Relaxed structures: I41/amd Mo2N(001) on I-4 ZnIn2Te4(100)

4 cells of Mo2N(001) on 1 of ZnIn2Te4(100), with [110] along [010]; the film is strained by +2.9% and +2.2% in the plane and −2.2% along its normal. The learned potential PET-MAD placed the film on the substrate, for up to three pairs of terminations. DFT then relaxed up to 6 Å on each side of the interface, with the rest of the substrate held and the rest of the film rigid, and the same atoms of each slab alone.

The interface (16 In, 48 Mo, 24 N, 32 Te and 8 Zn atoms), relaxed in r2SCAN+rVV10:
128
Lattice="6.1529 0 0 0 12.3832 0 0 0 50.4" pbc="T T F"
Te 1.627 7.568 7.421
Te 4.676 10.902 7.355
In 0.036 9.179 8.925
Zn 2.68 6.663 9.514
In 3.502 11.873 9.569
Te 1.449 4.566 10.503
Te 4.843 1.67 10.633
Te 4.487 7.923 10.864
Te 1.483 10.669 10.96
Zn 0.001 0.03 12.297
In 3.058 3.113 12.292
In 6.142 6.186 12.296
Te 4.524 10.746 13.598
Te 1.766 7.829 13.735
Te 1.31 1.637 13.917
Te 4.705 4.555 14.054
In 3.076 0 15.364
Zn 3.076 6.192 15.364
In 0 9.287 15.364
Te 1.447 4.555 16.674
Te 4.843 1.637 16.811
Te 4.387 7.829 16.993
Te 1.629 10.746 17.13
Zn 0 0 18.441
In 3.076 3.096 18.441
In 0 6.192 18.441
Te 4.524 10.746 19.751
Te 1.766 7.829 19.888
Te 1.31 1.637 20.07
Te 4.705 4.555 20.207
In 3.076 0 21.517
Zn 3.076 6.192 21.517
In 0 9.287 21.517
Te 1.447 4.555 22.827
Te 4.843 1.637 22.964
Te 4.387 7.829 23.146
Te 1.629 10.746 23.283
Zn 0 0 24.593
In 3.076 3.096 24.593
In 0 6.192 24.593
Te 4.524 10.746 25.904
Te 1.766 7.829 26.041
Te 1.31 1.637 26.223
Te 4.705 4.555 26.36
Zn 3.051 6.263 27.622
In 6.084 9.249 27.68
In 2.996 12.245 27.75
Te 1.61 4.674 29.033
Te 5.183 0.875 29.292
In 3.967 3.365 29.331
Te 4.573 7.571 29.294
Te 1.438 10.619 29.636
In 2.41 8.114 31.325
Te 2.216 1.865 31.569
Te 5.213 4.921 31.569
Zn 5.271 11.29 31.582
N 5.344 1.751 33.233
N 5.291 8.148 33.162
Mo 0.523 6.651 33.339
N 2.221 11.13 33.345
Mo 0.707 0.41 33.424
Mo 3.966 3.213 33.395
N 2.178 4.969 33.433
Mo 3.867 9.62 33.354
Mo 0.71 9.653 33.417
Mo 3.663 0.296 33.523
Mo 0.726 3.441 33.51
Mo 3.681 6.378 33.496
Mo 2.155 8.111 35.133
Mo 2.243 1.85 35.204
Mo 5.265 5.02 35.176
Mo 5.372 11.103 35.171
Mo 5.275 1.822 35.321
N 0.649 6.483 35.344
Mo 5.332 8.082 35.255
N 0.619 0.27 35.419
N 3.722 3.38 35.378
Mo 2.186 4.912 35.449
N 3.724 9.533 35.368
Mo 2.187 11.078 35.387
Mo 3.728 0.254 37.114
Mo 0.675 3.4 37.115
Mo 3.703 6.455 37.111
Mo 0.677 9.576 37.125
N 2.204 8.025 37.236
N 2.199 1.829 37.268
N 5.277 4.936 37.254
N 5.277 11.113 37.255
Mo 3.74 3.422 37.442
Mo 0.721 6.454 37.409
Mo 3.719 9.621 37.426
Mo 0.701 0.266 37.454
Mo 5.301 1.835 39.009
Mo 2.225 4.931 39.009
Mo 5.301 8.027 39.009
Mo 2.225 11.123 39.009
N 3.709 0.334 39.189
N 0.633 3.43 39.189
N 3.709 6.526 39.189
N 0.633 9.621 39.189
Mo 2.211 1.87 39.326
Mo 5.287 4.966 39.326
Mo 2.211 8.062 39.326
Mo 5.287 11.158 39.326
N 5.24 1.847 41.043
N 2.163 4.943 41.043
N 5.24 8.039 41.043
N 2.163 11.135 41.043
Mo 0.621 0.271 41.125
Mo 3.697 3.367 41.125
Mo 0.621 6.463 41.125
Mo 3.697 9.558 41.125
Mo 3.773 0.303 41.277
Mo 0.697 3.399 41.277
Mo 3.773 6.495 41.277
Mo 0.697 9.591 41.277
Mo 2.193 1.825 42.907
Mo 5.269 4.921 42.907
Mo 2.193 8.017 42.907
Mo 5.269 11.113 42.907
Mo 5.41 1.929 43.001
Mo 2.334 5.024 43.001
Mo 5.41 8.12 43.001
Mo 2.334 11.216 43.001
N 0.64 0.242 43.248
N 3.716 3.337 43.248
N 0.64 6.433 43.248
N 3.716 9.529 43.248

The strained slab of I41/amd Mo2N(001) alone (48 Mo and 24 N atoms), relaxed in r2SCAN+rVV10:
72
Lattice="6.1529 0 0 0 12.3832 0 0 0 23.04" pbc="T T F"
N 5.271 1.872 6.484
N 2.195 4.968 6.484
N 5.271 8.064 6.485
N 2.194 11.16 6.484
Mo 0.65 0.34 6.722
Mo 3.727 3.437 6.722
Mo 0.651 6.534 6.722
Mo 3.726 9.631 6.722
Mo 3.757 0.3 6.847
Mo 0.68 3.395 6.847
Mo 3.756 6.492 6.847
Mo 0.679 9.587 6.848
Mo 2.221 1.849 8.441
Mo 5.298 4.944 8.441
Mo 2.222 8.04 8.441
Mo 5.297 11.136 8.441
Mo 5.279 1.855 8.604
Mo 2.201 4.95 8.604
Mo 5.277 8.045 8.604
Mo 2.202 11.142 8.603
N 0.699 0.269 8.693
N 3.775 3.365 8.693
N 0.699 6.46 8.693
N 3.775 9.556 8.693
Mo 3.747 0.3 10.405
Mo 0.671 3.395 10.405
Mo 3.747 6.492 10.405
Mo 0.67 9.587 10.405
N 2.208 1.852 10.543
N 5.284 4.947 10.544
N 2.208 8.043 10.543
N 5.284 11.139 10.543
Mo 0.65 0.329 10.743
Mo 3.726 3.425 10.743
Mo 0.649 6.521 10.743
Mo 3.727 9.616 10.743
Mo 5.282 1.863 12.296
Mo 2.206 4.958 12.296
Mo 5.282 8.054 12.296
Mo 2.206 11.15 12.296
N 3.69 0.361 12.476
N 0.614 3.457 12.476
N 3.69 6.553 12.476
N 0.614 9.649 12.476
Mo 2.191 1.897 12.613
Mo 5.268 4.993 12.613
Mo 2.191 8.089 12.613
Mo 5.268 11.185 12.613
N 5.221 1.875 14.33
N 2.144 4.971 14.33
N 5.221 8.066 14.33
N 2.144 11.162 14.33
Mo 0.602 0.298 14.412
Mo 3.678 3.394 14.412
Mo 0.602 6.49 14.412
Mo 3.678 9.586 14.412
Mo 3.755 0.331 14.564
Mo 0.678 3.426 14.564
Mo 3.755 6.522 14.564
Mo 0.678 9.618 14.564
Mo 2.174 1.853 16.194
Mo 5.25 4.949 16.194
Mo 2.174 8.044 16.194
Mo 5.25 11.14 16.194
Mo 5.391 1.956 16.288
Mo 2.315 5.052 16.288
Mo 5.391 8.148 16.288
Mo 2.315 11.243 16.288
N 0.621 0.269 16.536
N 3.697 3.365 16.536
N 0.621 6.46 16.536
N 3.697 9.556 16.536
